Relaxed structures: F-43m NbRuSb(110) on F-43m GaSb(110)

1 cell of NbRuSb(110) on 1 of GaSb(110), with [1-10] along [1-10]; the film is strained by −0.7% and −0.7% in the plane and +0.8% along its normal. The learned potential PET-MAD placed the film on the substrate, for up to three pairs of terminations. DFT then relaxed up to 6 Å on each side of the interface, with the rest of the substrate held and the rest of the film rigid, and the same atoms of each slab alone.

The interface (11 Ga, 11 Nb, 11 Ru and 22 Sb atoms), relaxed in r2SCAN+rVV10:
55
Lattice="4.3202 0 0 0 6.1097 0 0 0 60.48" pbc="T T F"
Sb 2.155 1.736 7.184
Ga 4.313 0.458 7.964
Ga 2.165 3.026 9.521
Sb 0.003 4.568 9.649
Ga 0.003 0.015 11.792
Sb 2.163 1.552 11.756
Ga 2.16 3.055 13.938
Sb 0 4.582 13.938
Ga 0 0 16.098
Sb 2.16 1.527 16.098
Ga 2.16 3.055 18.258
Sb 0 4.582 18.258
Ga 0 0 20.418
Sb 2.16 1.527 20.418
Ga 2.16 3.055 22.579
Sb 0 4.582 22.579
Sb 2.158 1.52 24.733
Ga 4.318 6.107 24.737
Ga 2.157 3.005 26.916
Sb 4.317 4.529 26.873
Ga 4.315 5.976 29.019
Sb 2.155 1.548 29.104
Nb 4.315 1.393 31.257
Sb 4.314 4.44 31.255
Ru 2.154 2.868 31.381
Nb 2.154 4.451 33.43
Ru 4.314 5.988 33.43
Sb 2.154 1.385 33.495
Nb 4.314 1.4 35.643
Ru 2.154 2.927 35.647
Sb 4.314 4.47 35.628
Sb 2.153 1.412 37.824
Nb 2.155 4.455 37.82
Ru 4.314 5.981 37.822
Nb 4.315 1.4 40.011
Ru 2.154 2.926 40.013
Sb 4.313 4.467 40.015
Sb 2.153 1.412 42.206
Nb 2.155 4.455 42.202
Ru 4.314 5.981 42.204
Nb 4.315 1.4 44.392
Ru 2.154 2.926 44.395
Sb 4.313 4.467 44.397
Sb 2.153 1.412 46.588
Nb 2.155 4.455 46.583
Ru 4.314 5.981 46.586
Nb 4.315 1.413 48.745
Ru 2.152 2.932 48.751
Sb 4.312 4.476 48.793
Sb 2.153 1.402 50.902
Nb 2.153 4.444 51.018
Ru 4.312 6.029 50.963
Nb 4.314 1.454 53.005
Ru 2.155 2.926 52.989
Sb 4.313 4.579 53.304

The strained slab of F-43m NbRuSb(110) alone (11 Nb, 11 Ru and 11 Sb atoms), relaxed in r2SCAN+rVV10:
33
Lattice="4.3202 0 0 0 6.1097 0 0 0 35.84" pbc="T T F"
Sb 4.311 4.58 6.767
Nb 4.311 1.383 7.132
Ru 2.151 2.866 7.128
Nb 2.151 4.355 9.09
Ru 4.311 5.955 9.141
Sb 2.151 1.323 9.219
Sb 4.311 4.412 11.328
Nb 4.311 1.345 11.366
Ru 2.151 2.865 11.36
Sb 2.15 1.353 13.535
Nb 2.151 4.396 13.53
Ru 4.311 5.922 13.533
Nb 4.312 1.341 15.721
Ru 2.151 2.867 15.724
Sb 4.31 4.408 15.726
Sb 2.15 1.353 17.916
Nb 2.151 4.396 17.912
Ru 4.311 5.922 17.915
Nb 4.312 1.341 20.103
Ru 2.151 2.867 20.106
Sb 4.31 4.408 20.108
Sb 2.15 1.353 22.298
Nb 2.151 4.396 22.294
Ru 4.311 5.922 22.297
Nb 4.312 1.354 24.455
Ru 2.149 2.873 24.462
Sb 4.309 4.417 24.504
Sb 2.15 1.343 26.613
Nb 2.15 4.385 26.729
Ru 4.309 5.97 26.674
Nb 4.311 1.396 28.716
Ru 2.152 2.867 28.7
Sb 4.31 4.52 29.015
